Relaxed structures from a DFT study of these cases:
- bis(ethylcyclopentadienyl)ruthenium adsorbed on a full inhibitor layer of ethanol (bound by EtOH + OH* → C2H5O* + H2O; 4.5 per nm²) on hydroxylated monoclinic ZrO2(-111), with 4.5 bridging OH per nm²
- bis(ethylcyclopentadienyl)ruthenium adsorbed on a full inhibitor layer of ethanol (bound by EtOH + OH* → C2H5O* + H2O; 4.5 per nm²), less one molecule per cell, on hydroxylated monoclinic ZrO2(-111), with 4.5 bridging OH per nm²
- the reaction O-H* + Ru(EtCp)2 → O-Ru(EtCp)* + EtCpH (Ru(EtCp)2 = bis(ethylcyclopentadienyl)ruthenium) at a full inhibitor layer of ethanol (bound by EtOH + OH* → C2H5O* + H2O; 4.5 per nm²), less one molecule per cell, on hydroxylated monoclinic ZrO2(-111), with 4.5 bridging OH per nm²
- the reaction [C2H5O]* + Ru(EtCp)2 → EtCp* + [C2H5O]Ru(EtCp) (Ru(EtCp)2 = bis(ethylcyclopentadienyl)ruthenium) at a full inhibitor layer of ethanol (bound by EtOH + OH* → C2H5O* + H2O; 4.5 per nm²), less one molecule per cell, on hydroxylated monoclinic ZrO2(-111), with 4.5 bridging OH per nm²

They can include metastable forms and reference structures, such as a clean host or a free molecule. Learned potentials proposed many of the starting structures, and made any amorphous part.

A slab (C26H54O78RuZr36), relaxed in r2SCAN+rVV10 with the first 45 atoms held:
195
Lattice="11.9703 0 0 -4.9808 11.1149 0 0 0 32.5" pbc="T T F"
H 0.136 2.003 6.001
H 6.455 5.707 6.001
H 0.808 9.414 6
H 7.439 2.711 6.131
H 1.79 6.416 6.131
H -3.862 10.115 6.135
O -0.314 2.757 6.399
O 6.005 6.461 6.4
O 0.357 10.167 6.4
O 7.946 3.331 6.665
O 2.297 7.037 6.664
O -3.355 10.739 6.665
O 10.665 0.424 7.316
O 5.014 4.129 7.315
O -0.636 7.834 7.316
O 4.149 0.677 7.63
O 8.146 0.699 7.563
Zr 9.684 2.355 7.648
O -1.501 4.382 7.631
O 2.496 4.404 7.561
Zr 4.033 6.059 7.648
O -3.155 8.109 7.562
O 4.819 8.087 7.63
Zr -1.617 9.764 7.648
Zr 3.741 2.632 8.046
Zr -1.91 6.337 8.046
Zr 4.411 10.042 8.046
Zr 6.226 0.108 8.101
Zr 0.575 3.813 8.1
Zr 6.894 7.518 8.101
O 1.751 2.014 8.175
O 8.07 5.719 8.178
O 2.42 9.424 8.178
Zr 0.501 0.4 8.405
Zr 6.821 4.106 8.405
Zr 1.17 7.811 8.405
O 5.89 2.14 8.743
O 0.24 5.845 8.743
O 6.559 9.55 8.743
O -0.659 2.231 9.026
O 5.661 5.936 9.027
O 0.01 9.641 9.027
O 8.57 3.07 9.241
O 2.919 6.775 9.241
O -2.731 10.48 9.241
O 3.796 3.038 9.986
O -1.847 6.729 9.981
O 4.473 10.448 9.983
O 6.682 0.183 10.31
O 1.031 3.886 10.307
O 7.348 7.604 10.306
O 0.248 0.322 10.542
O 6.565 4.027 10.536
O 0.913 7.731 10.544
Zr 6.214 9.443 10.848
Zr 5.554 2.041 10.851
Zr -0.088 5.73 10.851
O 4.249 0.471 11.004
O -1.404 4.163 11.026
O 4.904 7.872 10.995
Zr 6.043 6.037 11.133
Zr -0.256 2.326 11.163
Zr 0.394 9.748 11.16
Zr 8.622 3.545 11.264
Zr 2.96 7.253 11.274
Zr -2.677 10.993 11.257
O -1.552 9.151 11.438
O 9.765 1.724 11.464
O 4.108 5.445 11.462
Zr 8.418 0.164 11.582
Zr 2.765 3.865 11.602
Zr -2.868 7.574 11.56
O 1.808 1.886 11.905
O 8.113 5.576 11.873
O 2.45 9.286 11.896
O 7.303 1.994 12.065
O 1.647 5.694 12.074
O -3.989 9.409 12.076
O 4.536 2.915 12.444
O -1.124 6.604 12.437
O 5.154 10.245 12.443
O 6.159 6.642 13.141
O -0.141 2.914 13.161
O 0.458 10.272 13.188
O 8.986 3.659 13.444
O -2.267 11.09 13.4
O 3.323 7.365 13.461
O 8.131 0.077 13.711
O 2.493 3.798 13.731
O -3.175 7.494 13.674
O 0.193 0.237 13.945
Zr 7.891 5.497 14.017
Zr 2.218 9.204 14.04
Zr 1.57 1.75 14.122
O 6.568 3.953 14.181
O 0.906 7.635 14.203
Zr -3.554 9.533 14.244
Zr 7.732 2.101 14.368
Zr 4.59 3.36 14.384
Zr 2.084 5.813 14.398
Zr -1.079 7.028 14.382
Zr 5.258 10.757 14.369
O 5.781 1.533 14.722
Zr -1.237 3.599 14.651
O 0.112 5.235 14.718
Zr 5.097 7.311 14.667
Zr -0.624 11.024 14.728
O 6.524 9.002 14.815
O 9.85 1.619 14.894
O 4.194 5.388 14.947
O -1.524 8.991 14.94
O 3.384 1.829 15.144
O -2.345 5.466 15.14
O 4.014 9.146 15.138
O 0.442 2.636 15.701
O 6.807 6.388 15.68
O 1.11 10.063 15.702
O -3.009 10.905 15.825
O 7.915 2.714 16.276
O 2.137 6.354 16.356
H 0.726 7.817 16.697
H 7.962 7.795 16.667
H 7.202 0.323 16.785
H 6.538 4.171 16.771
C 7.355 6.899 16.88
C 1.644 10.515 16.938
H -0.252 0.627 17.008
C 0.623 3.125 17.024
H 1.283 4.002 17.009
H -1.181 4.355 17.079
H 6.692 9.969 17.096
C 6.993 3.254 17.182
H 0.283 6.185 17.233
C 1.124 6.897 17.159
C -3.293 10.818 17.199
H 6.171 2.539 17.349
H 8.026 6.152 17.315
H 2.329 9.756 17.328
H 5.581 8.019 17.424
H 4.841 0.459 17.55
H 10.536 2.646 17.522
C -4.788 10.864 17.483
H 1.101 2.36 17.642
C -0.739 3.488 17.594
H -2.862 9.891 17.614
H 2.187 0.534 17.718
C 6.236 7.242 17.842
C 0.513 10.77 17.914
H 3.281 4.935 17.977
H 5.635 6.354 18.044
H 3.409 2.254 18.059
H -0.087 9.867 18.054
H 8.53 4.219 18.338
C 7.668 3.57 18.505
H 2.511 7.86 18.5
H -0.673 3.786 18.639
C 1.629 7.218 18.558
H 6.99 10.917 18.558
C 3.812 2.921 18.806
C 3.74 4.345 18.76
H 6.625 7.628 18.787
H 0.898 11.093 18.883
H 8.023 2.655 18.986
H 1.902 6.311 19.099
H 0.859 7.742 19.132
H 6.974 4.074 19.18
C 4.413 4.851 19.915
C 4.534 2.551 19.982
H 0.219 2.22 20.095
H 0.152 4.928 20.187
H 4.521 5.894 20.171
H 2.405 0.299 20.31
H 4.765 1.546 20.302
Ru 2.753 3.622 20.592
C 4.913 3.745 20.68
H -4.248 11.03 20.721
C 0.72 2.846 20.818
C 0.683 4.275 20.862
C -3.235 11.095 21.121
H -2.941 10.093 21.435
H 6.804 3.684 21.633
C 1.531 2.38 21.904
C 5.75 3.802 21.919
C 1.466 4.702 21.976
H 5.923 5.954 22.142
C 1.812 0.96 22.285
H 1.631 5.725 22.279
H 5.509 2.938 22.546
C 1.985 3.537 22.617
C 5.588 5.089 22.717
H 2.799 0.917 22.755
H 4.541 5.25 22.983
H 1.095 0.652 23.057
H 2.615 3.518 23.495
H 6.178 5.055 23.634

A slab (C26H54O78RuZr36), relaxed in r2SCAN+rVV10 with the first 45 atoms held:
195
Lattice="11.9703 0 0 -4.9808 11.1149 0 0 0 32.5" pbc="T T F"
H 0.136 2.003 6.001
H 6.455 5.707 6.001
H 0.808 9.414 6
H 7.439 2.711 6.131
H 1.79 6.416 6.131
H -3.862 10.115 6.135
O -0.314 2.757 6.399
O 6.005 6.461 6.4
O 0.357 10.167 6.4
O 7.946 3.331 6.665
O 2.297 7.037 6.664
O -3.355 10.739 6.665
O 10.665 0.424 7.316
O 5.014 4.129 7.315
O -0.636 7.834 7.316
O 4.149 0.677 7.63
O 8.146 0.699 7.563
Zr 9.684 2.355 7.648
O -1.501 4.382 7.631
O 2.496 4.404 7.561
Zr 4.033 6.059 7.648
O -3.155 8.109 7.562
O 4.819 8.087 7.63
Zr -1.617 9.764 7.648
Zr 3.741 2.632 8.046
Zr -1.91 6.337 8.046
Zr 4.411 10.042 8.046
Zr 6.226 0.108 8.101
Zr 0.575 3.813 8.1
Zr 6.894 7.518 8.101
O 1.751 2.014 8.175
O 8.07 5.719 8.178
O 2.42 9.424 8.178
Zr 0.501 0.4 8.405
Zr 6.821 4.106 8.405
Zr 1.17 7.811 8.405
O 5.89 2.14 8.743
O 0.24 5.845 8.743
O 6.559 9.55 8.743
O -0.659 2.231 9.026
O 5.661 5.936 9.027
O 0.01 9.641 9.027
O 8.57 3.07 9.241
O 2.919 6.775 9.241
O -2.731 10.48 9.241
O 3.796 3.04 9.983
O -1.847 6.728 9.983
O 4.474 10.448 9.984
O 6.683 0.183 10.31
O 1.03 3.888 10.307
O 7.35 7.605 10.307
O 0.247 0.321 10.543
O 6.566 4.029 10.537
O 0.914 7.732 10.544
Zr 5.556 2.04 10.846
Zr 6.216 9.443 10.849
Zr -0.089 5.731 10.851
O 4.25 0.47 11.001
O -1.404 4.164 11.022
O 4.904 7.873 10.992
Zr 6.044 6.039 11.136
Zr -0.258 2.327 11.163
Zr 0.394 9.748 11.162
Zr 8.623 3.548 11.265
Zr 2.961 7.257 11.273
Zr -2.678 10.992 11.256
O -1.553 9.149 11.435
O 9.766 1.724 11.468
O 4.108 5.447 11.464
Zr 8.42 0.162 11.582
Zr 2.764 3.867 11.598
Zr -2.867 7.574 11.564
O 1.804 1.887 11.903
O 8.113 5.577 11.876
O 2.45 9.288 11.9
O 7.305 1.995 12.062
O 1.647 5.699 12.076
O -3.99 9.408 12.08
O 4.532 2.913 12.429
O -1.118 6.603 12.444
O 5.158 10.245 12.446
O 6.166 6.658 13.142
O -0.143 2.922 13.164
O 0.454 10.263 13.189
O 8.995 3.663 13.445
O -2.268 11.087 13.391
O 3.322 7.372 13.459
O 8.132 0.079 13.711
O 2.488 3.796 13.725
O -3.174 7.493 13.679
O 0.193 0.238 13.955
Zr 7.893 5.499 14.021
Zr 2.214 9.209 14.048
Zr 1.573 1.752 14.118
O 6.573 3.953 14.154
O 0.908 7.638 14.233
Zr -3.556 9.533 14.248
Zr 7.737 2.105 14.354
Zr 4.597 3.357 14.364
Zr 2.094 5.813 14.391
Zr -1.075 7.027 14.39
Zr 5.257 10.76 14.373
O 5.786 1.531 14.704
Zr -1.23 3.602 14.661
Zr 5.092 7.31 14.668
Zr -0.633 11.028 14.727
O 0.125 5.243 14.76
O 6.527 9.008 14.836
O 9.845 1.625 14.902
O 4.222 5.371 14.895
O -1.526 8.986 14.946
O 3.389 1.835 15.131
O -2.341 5.464 15.145
O 4.013 9.153 15.141
O 0.433 2.627 15.707
O 6.797 6.372 15.688
O 1.103 10.083 15.712
O -2.973 10.919 15.808
O 7.894 2.734 16.267
O 2.297 6.383 16.317
H 7.103 0.469 16.719
H 7.955 7.735 16.731
H 0.896 7.81 16.822
H 1.357 4.033 16.907
H 6.593 4.224 16.852
C 7.3 6.867 16.914
C 1.629 10.623 16.916
C 0.718 3.146 17
H -0.157 0.621 17.12
H 6.044 2.568 17.14
C 6.935 3.223 17.159
H -1.085 4.356 17.202
H 6.829 9.965 17.206
C -3.172 10.855 17.199
C 1.47 6.981 17.271
H 5.537 8.05 17.343
H 2.384 9.942 17.313
H 7.917 6.094 17.389
H 4.749 0.425 17.548
H 1.268 2.403 17.582
H 0.733 6.245 17.639
H -2.695 9.944 17.6
C -4.647 10.869 17.569
H 2.319 0.595 17.668
H 10.694 2.653 17.689
C -0.589 3.503 17.69
C 6.146 7.267 17.814
C 0.507 10.815 17.918
H 3.621 4.524 18.036
H 5.503 6.408 18.024
H 3.052 8.204 18.059
H -0.005 9.869 18.108
C 2.302 7.504 18.432
C 7.499 3.273 18.568
H 8.371 3.931 18.601
H -0.419 3.807 18.724
H -4.777 10.918 18.654
H 6.502 7.68 18.761
H 5.865 0.092 18.866
H 7.822 2.276 18.88
C 3.33 3.957 18.911
H 2.83 6.692 18.934
H 4.847 2.312 19.019
H 1.678 8.02 19.168
H 6.751 3.637 19.276
C 3.965 2.784 19.423
H 1.527 5.07 19.643
C 2.212 4.244 19.757
H -1.867 10.788 19.823
H 6.522 5.726 20.255
C 3.256 2.342 20.587
C 2.163 3.248 20.78
H 1.732 0.052 20.851
Ru 4.035 4.351 20.938
H 4.377 7.245 20.873
C -2.169 11 20.85
C 5.843 5.564 21.079
H 4.627 0.93 21.384
C 3.548 1.114 21.389
C 4.711 6.369 21.409
H -1.96 10.117 21.456
H 1.433 3.192 21.575
H 6.656 3.712 22.044
C 5.915 4.498 22.027
H 3.265 1.286 22.431
C 4.088 5.798 22.561
C 4.831 4.635 22.953
H 3.2 6.175 23.046
H 2.51 3.327 23.785
H 4.972 2.761 23.929
C 4.597 3.765 24.149
C 3.143 3.691 24.596
H 2.769 4.671 24.896
H 5.209 4.142 24.978
H 3.032 3.02 25.45

A slab (C26H54O78RuZr36), relaxed in r2SCAN+rVV10 with the first 45 atoms held:
195
Lattice="11.9703 0 0 -4.9808 11.1149 0 0 0 32.5" pbc="T T F"
H 0.136 2.003 6.001
H 6.455 5.707 6.001
H 0.808 9.414 6
H 7.439 2.711 6.131
H 1.79 6.416 6.131
H -3.862 10.115 6.135
O -0.314 2.757 6.399
O 6.005 6.461 6.4
O 0.357 10.167 6.4
O 7.946 3.331 6.665
O 2.297 7.037 6.664
O -3.355 10.739 6.665
O 10.665 0.424 7.316
O 5.014 4.129 7.315
O -0.636 7.834 7.316
O 4.149 0.677 7.63
O 8.146 0.699 7.563
Zr 9.684 2.355 7.648
O -1.501 4.382 7.631
O 2.496 4.404 7.561
Zr 4.033 6.059 7.648
O -3.155 8.109 7.562
O 4.819 8.087 7.63
Zr -1.617 9.764 7.648
Zr 3.741 2.632 8.046
Zr -1.91 6.337 8.046
Zr 4.411 10.042 8.046
Zr 6.226 0.108 8.101
Zr 0.575 3.813 8.1
Zr 6.894 7.518 8.101
O 1.751 2.014 8.175
O 8.07 5.719 8.178
O 2.42 9.424 8.178
Zr 0.501 0.4 8.405
Zr 6.821 4.106 8.405
Zr 1.17 7.811 8.405
O 5.89 2.14 8.743
O 0.24 5.845 8.743
O 6.559 9.55 8.743
O -0.659 2.231 9.026
O 5.661 5.936 9.027
O 0.01 9.641 9.027
O 8.57 3.07 9.241
O 2.919 6.775 9.241
O -2.731 10.48 9.241
O 3.797 3.039 9.986
O -1.847 6.729 9.981
O 4.473 10.448 9.984
O 6.682 0.183 10.311
O 1.031 3.886 10.307
O 7.349 7.604 10.307
O 0.248 0.322 10.543
O 6.565 4.028 10.537
O 0.914 7.731 10.544
Zr 6.214 9.442 10.849
Zr 5.555 2.04 10.851
Zr -0.088 5.729 10.852
O 4.249 0.471 11.004
O -1.404 4.163 11.027
O 4.903 7.872 10.996
Zr 6.045 6.037 11.134
Zr -0.255 2.326 11.164
Zr 0.395 9.748 11.163
Zr 8.622 3.545 11.264
Zr 2.96 7.253 11.274
Zr -2.677 10.993 11.257
O -1.551 9.151 11.438
O 9.767 1.724 11.466
O 4.109 5.445 11.463
Zr 8.42 0.164 11.582
Zr 2.766 3.866 11.601
Zr -2.867 7.575 11.56
O 1.808 1.886 11.905
O 8.114 5.575 11.873
O 2.452 9.286 11.897
O 7.304 1.994 12.065
O 1.648 5.694 12.073
O -3.988 9.41 12.077
O 4.537 2.915 12.444
O -1.123 6.604 12.437
O 5.157 10.246 12.443
O 6.159 6.643 13.14
O -0.141 2.911 13.163
O 0.457 10.269 13.19
O 8.988 3.658 13.445
O -2.265 11.091 13.4
O 3.322 7.364 13.463
O 8.132 0.076 13.712
O 2.495 3.798 13.731
O -3.176 7.493 13.675
O 0.196 0.235 13.953
Zr 7.892 5.496 14.017
Zr 2.218 9.204 14.041
Zr 1.573 1.751 14.121
O 6.568 3.953 14.177
O 0.907 7.633 14.207
Zr -3.552 9.532 14.246
Zr 7.733 2.101 14.368
Zr 4.592 3.361 14.383
Zr 2.086 5.812 14.401
Zr -1.078 7.026 14.383
Zr 5.259 10.756 14.371
O 5.782 1.533 14.723
Zr -1.236 3.599 14.652
O 0.114 5.234 14.72
Zr 5.098 7.312 14.667
Zr -0.626 11.025 14.732
O 6.526 9.001 14.817
O 9.851 1.618 14.893
O 4.196 5.387 14.947
O -1.523 8.987 14.938
O 3.386 1.832 15.146
O -2.343 5.465 15.141
O 4.016 9.145 15.138
O 0.446 2.635 15.702
O 6.809 6.387 15.68
O 1.109 10.062 15.704
O -2.989 10.903 15.827
O 7.916 2.717 16.275
O 2.141 6.352 16.358
H 0.725 7.81 16.699
H 7.97 7.792 16.662
H 7.208 0.327 16.775
H 6.541 4.177 16.765
C 7.359 6.9 16.878
C 1.651 10.519 16.935
H -0.23 0.617 17.028
C 0.623 3.121 17.026
H 1.276 4.004 17.014
H -1.186 4.341 17.084
H 6.726 9.959 17.107
C 6.993 3.26 17.178
H 0.291 6.178 17.241
C 1.128 6.894 17.163
C -3.264 10.818 17.204
H 6.169 2.548 17.344
H 8.028 6.151 17.314
H 2.338 9.762 17.324
H 5.593 8.03 17.425
H 10.536 2.627 17.506
C -4.757 10.855 17.497
H 4.85 0.463 17.552
H 1.108 2.359 17.642
C -0.743 3.471 17.593
H -2.826 9.894 17.619
H 2.215 0.538 17.717
C 6.243 7.248 17.841
C 0.527 10.779 17.917
H 3.301 4.951 17.996
H 5.637 6.363 18.043
H 3.466 2.273 18.071
H -0.07 9.876 18.068
H 8.528 4.224 18.339
C 7.663 3.577 18.503
H 2.514 7.867 18.499
H -0.688 3.758 18.642
C 1.634 7.222 18.56
H 7.028 10.901 18.573
C 3.858 2.944 18.822
C 3.765 4.366 18.78
H 6.637 7.629 18.787
H 0.92 11.11 18.881
H 8.015 2.662 18.988
H 1.911 6.318 19.105
H 0.862 7.746 19.132
H 6.967 4.083 19.173
C 4.425 4.874 19.94
C 4.585 2.578 19.996
H 0.262 2.184 20.09
H 0.163 4.892 20.169
H 4.531 5.917 20.203
H 4.827 1.572 20.302
H 2.523 0.292 20.372
Ru 2.776 3.621 20.612
C 4.942 3.774 20.7
H -4.146 11.012 20.695
C 0.745 2.819 20.817
C 0.69 4.247 20.855
C -3.156 11.085 21.148
H -2.872 10.085 21.479
H 6.822 4.095 21.619
C 1.542 2.368 21.918
C 5.79 3.884 21.927
C 1.448 4.688 21.98
C 1.824 0.952 22.312
H 6.192 1.779 22.281
H 1.592 5.714 22.283
H 5.462 4.756 22.502
C 1.97 3.533 22.634
H 2.789 0.921 22.827
C 5.779 2.642 22.807
H 1.077 0.636 23.052
H 4.76 2.393 23.108
H 2.577 3.53 23.527
H 6.378 2.796 23.706

A slab (C12H36O78Zr36), relaxed in r2SCAN+rVV10 with the first 45 atoms held:
162
Lattice="11.9703 0 0 -4.9808 11.1149 0 0 0 27.5" pbc="T T F"
H 0.136 2.003 6.001
H 6.455 5.707 6.001
H 0.808 9.414 6
H 7.439 2.711 6.131
H 1.79 6.416 6.131
H -3.862 10.115 6.135
O -0.314 2.757 6.399
O 6.005 6.461 6.4
O 0.357 10.167 6.4
O 7.946 3.331 6.665
O 2.297 7.037 6.664
O -3.355 10.739 6.665
O 10.665 0.424 7.316
O 5.014 4.129 7.315
O -0.636 7.834 7.316
O 4.149 0.677 7.63
O 8.146 0.699 7.563
Zr 9.684 2.355 7.648
O -1.501 4.382 7.631
O 2.496 4.404 7.561
Zr 4.033 6.059 7.648
O -3.155 8.109 7.562
O 4.819 8.087 7.63
Zr -1.617 9.764 7.647
Zr 3.741 2.632 8.046
Zr -1.91 6.337 8.046
Zr 4.411 10.042 8.046
Zr 6.226 0.108 8.101
Zr 0.575 3.813 8.1
Zr 6.894 7.518 8.101
O 1.751 2.014 8.175
O 8.07 5.719 8.178
O 2.42 9.424 8.178
Zr 0.501 0.4 8.405
Zr 6.821 4.106 8.405
Zr 1.17 7.811 8.405
O 5.89 2.14 8.743
O 0.24 5.845 8.743
O 6.559 9.55 8.743
O -0.659 2.231 9.026
O 5.661 5.936 9.027
O 0.01 9.641 9.027
O 8.57 3.07 9.241
O 2.919 6.775 9.241
O -2.731 10.48 9.241
O 3.797 3.039 9.983
O -1.848 6.728 9.982
O 4.474 10.448 9.985
O 6.682 0.183 10.309
O 1.029 3.886 10.305
O 7.35 7.604 10.307
O 0.247 0.32 10.543
O 6.565 4.028 10.536
O 0.913 7.732 10.543
Zr 5.557 2.039 10.848
Zr 6.215 9.443 10.85
Zr -0.09 5.731 10.85
O 4.249 0.471 11.003
O -1.403 4.162 11.027
O 4.905 7.873 10.993
Zr 6.044 6.037 11.134
Zr -0.258 2.325 11.161
Zr 0.393 9.748 11.161
Zr 8.622 3.545 11.266
Zr 2.961 7.258 11.271
Zr -2.677 10.991 11.257
O -1.554 9.149 11.437
O 9.766 1.724 11.467
O 4.108 5.448 11.463
Zr 8.419 0.163 11.584
Zr 2.765 3.865 11.595
Zr -2.869 7.573 11.564
O 1.804 1.886 11.903
O 8.112 5.574 11.876
O 2.45 9.29 11.896
O 7.304 1.994 12.063
O 1.648 5.696 12.068
O -3.991 9.408 12.082
O 4.533 2.915 12.433
O -1.127 6.599 12.44
O 5.158 10.247 12.449
O 6.166 6.656 13.14
O -0.145 2.909 13.166
O 0.454 10.268 13.189
O -2.269 11.088 13.396
O 8.991 3.658 13.451
O 3.324 7.374 13.454
O 8.133 0.08 13.714
O 2.488 3.795 13.723
O -3.175 7.49 13.679
O 0.192 0.24 13.961
Zr 7.894 5.496 14.021
Zr 2.214 9.206 14.044
Zr 1.572 1.75 14.116
O 6.57 3.952 14.166
O 0.9 7.639 14.192
Zr -3.555 9.531 14.25
Zr 7.732 2.102 14.37
Zr 4.591 3.36 14.369
Zr 2.091 5.816 14.377
Zr -1.076 7.025 14.385
Zr 5.256 10.76 14.378
O 5.779 1.528 14.7
Zr -1.227 3.599 14.66
O 0.122 5.235 14.729
Zr 5.095 7.312 14.664
Zr -0.628 11.025 14.727
O 6.527 9.009 14.839
O 9.84 1.627 14.919
O 4.203 5.385 14.913
O -1.526 8.984 14.943
O 3.385 1.835 15.135
O -2.34 5.457 15.15
O 4.014 9.149 15.136
O 0.44 2.635 15.721
O 6.797 6.373 15.682
O 1.105 10.064 15.711
O -2.982 10.908 15.819
O 7.846 2.705 16.294
O 2.19 6.392 16.309
H 7.223 0.31 16.788
H 1.461 4.04 16.849
H 6.51 4.195 16.786
H 7.943 7.718 16.757
H 0.871 7.891 16.812
C 7.314 6.828 16.919
C 1.634 10.523 16.948
C 0.824 3.157 16.987
H 5.976 2.542 17.13
C 6.856 3.212 17.142
H 0.317 6.242 17.14
H -0.143 0.62 17.158
C 1.204 6.901 17.16
H 6.791 9.963 17.191
C -3.184 10.795 17.207
H -0.986 4.325 17.29
H 7.958 6.051 17.343
H 2.29 9.751 17.364
H 4.832 0.506 17.505
H 1.41 2.404 17.521
H 5.55 7.964 17.459
H -2.735 9.856 17.572
C -4.658 10.841 17.58
H 2.333 0.498 17.709
C -0.416 3.525 17.783
H -1.075 2.662 17.907
C 6.176 7.158 17.864
C 0.499 10.829 17.905
H 5.546 6.281 18.024
H -0.109 9.938 18.079
C 7.373 3.332 18.564
H 8.242 3.993 18.596
C 1.721 6.999 18.585
H 2.597 7.651 18.624
H -4.786 10.86 18.665
H -0.149 3.908 18.771
H 6.551 7.504 18.829
H 5.857 0.075 18.864
H 7.682 2.354 18.941
H 2.019 6.014 18.951
H 6.604 3.736 19.228
H 0.956 7.403 19.253

A slab (C26H54O78RuZr36), relaxed in r2SCAN+rVV10 with the first 45 atoms held:
195
Lattice="11.9703 0 0 -4.9808 11.1149 0 0 0 32.5" pbc="T T F"
H 0.136 2.003 6.001
H 6.455 5.707 6.001
H 0.808 9.414 6
H 7.439 2.711 6.131
H 1.79 6.416 6.131
H -3.862 10.115 6.135
O -0.314 2.757 6.399
O 6.005 6.461 6.4
O 0.357 10.167 6.4
O 7.946 3.331 6.665
O 2.297 7.037 6.664
O -3.355 10.739 6.665
O 10.665 0.424 7.316
O 5.014 4.129 7.315
O -0.636 7.834 7.316
O 4.149 0.677 7.63
O 8.146 0.699 7.563
Zr 9.684 2.355 7.648
O -1.501 4.382 7.631
O 2.496 4.404 7.561
Zr 4.033 6.059 7.648
O -3.155 8.109 7.562
O 4.819 8.087 7.63
Zr -1.617 9.764 7.648
Zr 3.741 2.632 8.046
Zr -1.91 6.337 8.046
Zr 4.411 10.042 8.046
Zr 6.226 0.108 8.101
Zr 0.575 3.813 8.1
Zr 6.894 7.518 8.101
O 1.751 2.014 8.175
O 8.07 5.719 8.178
O 2.42 9.424 8.178
Zr 0.501 0.4 8.405
Zr 6.821 4.106 8.405
Zr 1.17 7.811 8.405
O 5.89 2.14 8.743
O 0.24 5.845 8.743
O 6.559 9.55 8.743
O -0.659 2.231 9.026
O 5.661 5.936 9.027
O 0.01 9.641 9.027
O 8.57 3.07 9.241
O 2.919 6.775 9.241
O -2.731 10.48 9.241
O 3.793 3.035 9.982
O -1.849 6.725 9.997
O 4.473 10.444 9.981
O 6.679 0.178 10.303
O 1.026 3.895 10.312
O 7.354 7.601 10.307
O 0.243 0.316 10.541
O 6.568 4.029 10.536
O 0.912 7.726 10.54
Zr 5.55 2.036 10.845
Zr 6.225 9.435 10.849
Zr -0.1 5.743 10.875
O 4.25 0.467 11.02
O -1.404 4.17 11.045
O 4.904 7.871 10.997
Zr 6.05 6.039 11.126
Zr 0.395 9.74 11.14
Zr -0.258 2.324 11.153
Zr 8.62 3.546 11.261
Zr 2.963 7.247 11.27
Zr -2.685 10.979 11.264
O -1.551 9.154 11.425
O 9.763 1.723 11.458
O 4.108 5.443 11.452
Zr 8.417 0.157 11.574
Zr 2.759 3.87 11.596
Zr -2.857 7.581 11.6
O 1.799 1.88 11.896
O 8.124 5.582 11.877
O 2.447 9.272 11.892
O 7.3 1.99 12.054
O 1.649 5.703 12.096
O -3.99 9.398 12.079
O 4.525 2.911 12.428
O 5.146 10.242 12.436
O -1.087 6.652 12.494
O 6.172 6.659 13.118
O -0.139 2.895 13.155
O 0.462 10.224 13.176
O 8.972 3.66 13.43
O -2.293 11.089 13.411
O 3.29 7.359 13.472
O 8.11 0.062 13.697
O 2.481 3.776 13.714
O -3.172 7.497 13.724
O 0.177 0.226 13.944
Zr 7.885 5.499 14.01
Zr 2.216 9.189 14.044
Zr 1.538 1.736 14.101
O 6.552 3.956 14.142
Zr 7.729 2.107 14.338
Zr -3.56 9.55 14.315
Zr 4.58 3.336 14.361
Zr 2.097 5.79 14.428
O 0.939 7.611 14.429
Zr 5.235 10.751 14.357
Zr -1.081 7.026 14.483
O 5.767 1.522 14.633
Zr -1.245 3.594 14.628
O 0.134 5.183 14.646
Zr 5.112 7.332 14.636
Zr -0.578 11.018 14.685
O 9.784 1.633 14.845
O 4.21 5.376 14.847
O 6.472 8.997 14.775
O -1.526 9.047 14.926
O 3.347 1.776 15.139
O -2.341 5.432 15.119
O 3.992 9.143 15.134
O 0.308 2.547 15.735
O 6.784 6.396 15.669
O 1.136 10.113 15.712
H 2.138 4.105 16.04
O -3.319 10.775 15.983
O 7.798 2.726 16.285
H 7.553 0.208 16.6
O 2.257 6.12 16.558
H 8.104 7.715 16.591
H 5.793 2.754 16.686
H 6.588 4.329 16.73
H -0.022 5.804 16.698
C 7.361 6.942 16.849
C 2.314 4.748 16.928
C 1.825 10.566 16.876
H 11.15 0.298 16.969
C 6.72 3.273 16.994
H 0.239 8.48 16.974
H -1.703 10.038 17.036
C 0.262 2.166 17.11
H 4.46 4.732 17.117
C -2.528 10.761 17.146
H 10.1 1.721 17.204
H 2.894 0.646 17.284
H 5.84 8.42 17.267
H 2.356 9.711 17.316
H 1.205 1.684 17.363
H 7.911 6.157 17.372
H 5.301 0.887 17.457
C 11.059 1.271 17.466
H 3.663 3.187 17.502
C -0.454 6.412 17.476
H -1.526 4.013 17.583
C 3.592 4.277 17.592
H 1.455 4.521 17.569
H 0.2 3.074 17.718
C 6.274 7.524 17.725
C -0.2 7.81 17.711
C 5.839 0.034 17.88
H 5.482 6.784 17.87
H 8.915 4.609 18.113
H 0.138 10.397 18.197
C -1.998 4.592 18.385
C -1.445 5.974 18.361
H -3.588 9.327 18.361
C -3.319 10.382 18.387
H 11.068 1.088 18.543
C 6.839 3.129 18.512
Ru 1.744 7.105 18.51
H -4.222 10.977 18.467
H 3.607 4.526 18.647
H 6.658 7.808 18.707
C -1.105 8.192 18.749
H 6.371 0.391 18.761
H 7.424 2.243 18.755
H 5.851 3.021 18.966
H 7.324 3.987 18.976
C -1.844 7.085 19.143
H 4.023 8.787 19.059
H -1.153 9.165 19.211
H -2.724 10.552 19.286
C 3.294 8.14 19.526
H 4.352 6.174 19.624
H 9.647 2.881 19.693
C 10.139 3.855 19.711
C 3.463 6.755 19.814
H -0.773 3.701 19.936
H -2.563 7.063 19.954
C 1.995 8.545 20.008
H 1.58 9.539 19.955
H 2.31 4.134 20.202
C 2.238 6.268 20.384
H 9.711 4.437 20.53
C 1.352 7.396 20.548
C 1.957 4.896 20.903
H 0.346 7.348 20.94
H 0.874 4.772 20.98
H 3.691 4.762 22.205
C 2.605 4.673 22.272
H 2.367 3.682 22.661
H 2.255 5.416 22.99
